Relaxed structures: C2/m Nb2Se(001) on Fm-3m TiN(100)

4 cells of Nb2Se(001) on 10 of TiN(100), with [010] along [01-3]; the film is strained by −2.3% and −4.4% in the plane and +3.3% along its normal. The learned potential PET-MAD placed the film on the substrate, for up to three pairs of terminations. DFT then relaxed up to 6 Å on each side of the interface, with the rest of the substrate held and the rest of the film rigid, and the same atoms of each slab alone.

The interface (60 N, 64 Nb, 32 Se and 60 Ti atoms), relaxed in r2SCAN+rVV10:
216
Lattice="2.9929 5.9858 0 -11.9716 5.9858 0 0 0 43.2" pbc="T T F"
N -5.984 2.993 6.721
N -2.991 2.993 6.721
N 0.001 2.992 6.721
N -11.97 5.985 6.721
N -8.977 5.985 6.721
N -5.984 5.985 6.721
N -2.991 5.985 6.721
N 0.001 5.985 6.721
N -8.977 8.978 6.721
N -5.984 8.978 6.721
Ti -1.496 1.494 6.903
Ti -7.482 4.487 6.903
Ti -4.489 4.487 6.903
Ti -1.496 4.487 6.903
Ti 1.497 4.487 6.903
Ti -10.475 7.48 6.903
Ti -7.482 7.48 6.903
Ti -4.489 7.48 6.903
Ti -1.496 7.48 6.903
Ti -7.482 10.473 6.903
N -1.497 1.495 8.884
Ti -2.995 2.991 8.904
Ti -0.002 2.991 8.904
N -7.482 4.488 8.884
N -4.49 4.488 8.884
N -1.497 4.488 8.884
N 1.496 4.488 8.884
Ti -8.981 5.984 8.904
Ti -5.988 5.984 8.904
Ti -2.995 5.984 8.904
Ti -0.002 5.984 8.904
Ti 2.991 5.984 8.904
N -10.475 7.48 8.884
N -7.482 7.48 8.884
N -4.49 7.48 8.884
N -1.497 7.48 8.884
Ti -8.981 8.977 8.904
Ti -5.988 8.977 8.904
Ti -2.995 8.977 8.904
N -7.482 10.473 8.884
Ti -1.499 1.496 10.984
N -2.993 2.992 11.014
N 0 2.992 11.014
Ti -7.485 4.489 10.984
Ti -4.492 4.489 10.984
Ti -1.499 4.489 10.984
Ti 1.494 4.489 10.984
N -8.979 5.984 11.014
N -5.986 5.984 11.014
N -2.993 5.984 11.014
N 0 5.984 11.014
N 2.992 5.984 11.014
Ti -10.478 7.482 10.984
Ti -7.485 7.482 10.984
Ti -4.492 7.482 10.984
Ti -1.499 7.482 10.984
N -8.979 8.977 11.014
N -5.986 8.977 11.014
N -2.993 8.977 11.014
Ti -7.485 10.475 10.984
N -1.502 1.497 13.068
Ti -3.008 2.992 13.116
Ti 0.002 2.994 13.117
N -7.481 4.491 13.093
N -4.493 4.485 13.094
N -1.504 4.484 13.096
N 1.497 4.489 13.076
Ti -8.967 5.99 13.119
Ti -5.978 5.983 13.141
Ti -3.001 5.984 13.131
Ti -0.006 5.978 13.12
N -10.47 7.481 13.076
N -7.477 7.487 13.118
N -4.491 7.481 13.097
N -1.505 7.476 13.118
Ti -8.975 8.983 13.123
Ti -5.98 8.977 13.124
Ti -3 8.977 13.143
N -7.475 10.478 13.1
Ti -8.975 11.968 13.118
Ti -1.508 1.481 15.16
N -3.009 2.971 15.217
N -0.01 2.988 15.224
Ti -7.493 4.5 15.219
Ti -4.486 4.479 15.218
Ti -1.538 4.468 15.217
Ti 1.497 4.493 15.169
N -11.954 5.992 15.223
N -8.965 6.008 15.225
N -0.015 5.964 15.218
Ti -10.459 7.503 15.175
Ti -4.494 7.478 15.224
N -8.961 8.999 15.232
Ti -7.441 10.489 15.226
N -5.983 5.991 15.259
N -3.002 5.966 15.277
Ti -1.502 7.437 15.268
Ti -7.468 7.523 15.269
N -5.977 8.993 15.266
N -2.995 8.966 15.259
N -1.486 1.462 17.203
Ti -0.035 2.976 17.227
Ti 0.074 5.92 17.239
Ti -11.938 6.013 17.217
Ti -3.025 2.886 17.264
N -1.544 4.405 17.345
N -7.441 4.497 17.281
N -4.523 4.461 17.34
N 1.514 4.501 17.292
Ti -5.947 5.96 17.276
Ti -8.952 6.099 17.278
N -10.487 7.526 17.267
N -4.487 7.467 17.317
Ti -3.026 8.983 17.256
Ti -9.042 9.053 17.255
Ti -2.997 5.935 17.355
N -7.489 7.551 17.422
Ti -5.981 9.031 17.363
N -7.444 10.564 17.392
N -1.494 7.409 17.459
Nb -1.097 6.905 19.666
Nb -7.842 8.041 19.682
Nb -2.446 3.87 19.816
Nb -9.391 5.151 19.874
Se -1.555 1.429 20.045
Se -0.012 4.511 19.963
Se -6.823 5.737 20.001
Se -5.357 8.797 19.988
Se -3.535 6.169 20.287
Se -8.825 10.469 20.32
Se -5.02 3.197 20.365
Se -10.304 7.569 20.369
Nb -0.279 2.62 22.103
Nb -7.028 4.072 22.084
Nb 1.213 5.615 22.071
Nb -5.536 7.078 22.068
Nb -3.06 2.164 22.228
Nb -1.554 5.134 22.197
Nb -8.318 6.585 22.223
Nb -6.823 9.579 22.214
Nb -4.218 4.624 22.387
Nb -11.002 6.045 22.387
Nb -2.735 7.586 22.365
Nb -9.492 9.042 22.395
Nb -1.114 1.152 24.449
Nb 0.376 4.145 24.443
Nb -6.35 5.637 24.442
Nb -4.858 8.633 24.44
Nb -2.29 3.598 24.6
Nb -9.024 5.094 24.6
Nb -0.794 6.591 24.6
Nb -7.528 8.087 24.6
Nb -5.057 3.136 24.797
Nb -3.561 6.129 24.797
Nb -10.295 7.625 24.797
Nb -8.798 10.618 24.797
Se -0.304 2.616 26.461
Se -7.038 4.112 26.461
Se 1.192 5.609 26.461
Se -5.542 7.105 26.461
Se -3.797 4.346 26.883
Se -10.531 5.843 26.883
Se -2.301 7.339 26.883
Se -9.035 8.836 26.883
Nb -2.785 1.976 27.089
Nb -1.288 4.969 27.089
Nb -8.022 6.465 27.089
Nb -6.526 9.458 27.089
Nb -2.936 3.954 29.349
Nb -9.67 5.451 29.349
Nb -1.44 6.947 29.349
Nb -8.174 8.444 29.349
Se -1.924 1.586 29.555
Se -0.428 4.579 29.555
Se -7.162 6.075 29.555
Se -5.665 9.068 29.555
Se -5.417 3.316 29.975
Se -3.921 6.309 29.975
Se -10.655 7.805 29.975
Se -9.158 10.798 29.975
Nb -0.664 2.798 31.646
Nb -7.398 4.294 31.646
Nb 0.832 5.791 31.646
Nb -5.902 7.287 31.646
Nb -3.434 2.339 31.838
Nb -1.937 5.332 31.838
Nb -8.671 6.828 31.838
Nb -7.175 9.821 31.838
Nb -4.61 4.795 32.008
Nb -11.344 6.292 32.008
Nb -3.113 7.788 32.008
Nb -9.847 9.285 32.008
Nb -1.421 1.321 34.058
Nb 0.076 4.314 34.058
Nb -6.658 5.81 34.058
Nb -5.162 8.803 34.058
Nb -2.641 3.807 34.215
Nb -9.375 5.303 34.215
Nb -1.145 6.8 34.215
Nb -7.879 8.296 34.215
Nb -5.451 3.334 34.409
Nb -3.955 6.327 34.409
Nb -10.689 7.824 34.409
Nb -9.192 10.817 34.409
Se -0.606 2.782 36.173
Se -7.34 4.278 36.173
Se 0.89 5.775 36.173
Se -5.844 7.271 36.173
Nb -3.117 2.168 36.353
Nb -1.62 5.161 36.353
Nb -8.354 6.657 36.353
Nb -6.858 9.65 36.353
Se -4.113 4.535 36.528
Se -10.847 6.031 36.528
Se -2.616 7.528 36.528
Se -9.35 9.024 36.528

The strained slab of C2/m Nb2Se(001) alone (64 Nb and 32 Se atoms), relaxed in r2SCAN+rVV10:
96
Lattice="2.9929 5.9858 0 -11.9716 5.9858 0 0 0 30.24" pbc="T T F"
Se -1.537 1.361 6.761
Se -0.04 4.354 6.761
Se -6.774 5.85 6.761
Se -5.278 8.843 6.761
Nb -2.515 3.721 7.003
Nb -9.249 5.217 7.003
Nb -1.019 6.713 7.003
Nb -7.753 8.21 7.003
Se -5.037 3.111 7.211
Se -3.541 6.104 7.21
Se -10.275 7.6 7.211
Se -8.779 10.594 7.21
Nb -0.208 2.567 8.941
Nb -6.942 4.064 8.941
Nb 1.288 5.56 8.941
Nb -5.446 7.056 8.941
Nb -3.017 2.1 9.124
Nb -1.521 5.093 9.124
Nb -8.255 6.59 9.124
Nb -6.758 9.582 9.125
Nb -4.222 4.573 9.283
Nb -10.956 6.069 9.283
Nb -2.726 7.565 9.283
Nb -9.46 9.062 9.283
Nb -1.076 1.132 11.341
Nb 0.421 4.125 11.341
Nb -6.313 5.622 11.341
Nb -4.817 8.615 11.341
Nb -2.257 3.584 11.498
Nb -8.991 5.081 11.498
Nb -0.761 6.577 11.498
Nb -7.495 8.073 11.498
Nb -5.024 3.122 11.695
Nb -3.528 6.115 11.695
Nb -10.262 7.612 11.695
Nb -8.765 10.605 11.695
Se -0.271 2.603 13.359
Se -7.005 4.099 13.359
Se 1.225 5.595 13.359
Se -5.509 7.092 13.359
Se -3.764 4.333 13.781
Se -10.498 5.829 13.781
Se -2.268 7.326 13.781
Se -9.002 8.822 13.781
Nb -2.752 1.963 13.988
Nb -1.255 4.955 13.988
Nb -7.989 6.452 13.988
Nb -6.493 9.445 13.988
Nb -2.903 3.941 16.248
Nb -9.637 5.437 16.248
Nb -1.407 6.934 16.248
Nb -8.141 8.43 16.248
Se -1.891 1.573 16.453
Se -0.395 4.565 16.453
Se -7.129 6.062 16.453
Se -5.632 9.055 16.453
Se -5.384 3.302 16.873
Se -3.888 6.295 16.873
Se -10.622 7.792 16.873
Se -9.125 10.785 16.873
Nb -0.631 2.784 18.544
Nb -7.365 4.281 18.544
Nb 0.865 5.777 18.544
Nb -5.869 7.274 18.544
Nb -3.401 2.325 18.736
Nb -1.905 5.318 18.736
Nb -8.638 6.815 18.736
Nb -7.142 9.808 18.736
Nb -4.577 4.782 18.907
Nb -11.311 6.278 18.907
Nb -3.08 7.775 18.907
Nb -9.814 9.271 18.907
Nb -1.388 1.307 20.957
Nb 0.109 4.3 20.957
Nb -6.625 5.797 20.957
Nb -5.129 8.79 20.957
Nb -2.608 3.793 21.114
Nb -9.342 5.29 21.114
Nb -1.112 6.786 21.114
Nb -7.846 8.283 21.114
Nb -5.418 3.321 21.307
Nb -3.922 6.314 21.307
Nb -10.656 7.81 21.307
Nb -9.159 10.803 21.307
Se -0.573 2.768 23.072
Se -7.307 4.265 23.072
Se 0.923 5.761 23.072
Se -5.811 7.257 23.072
Nb -3.084 2.154 23.252
Nb -1.587 5.147 23.252
Nb -8.321 6.644 23.252
Nb -6.825 9.637 23.252
Se -4.08 4.521 23.426
Se -10.814 6.018 23.426
Se -2.583 7.514 23.426
Se -9.317 9.011 23.426
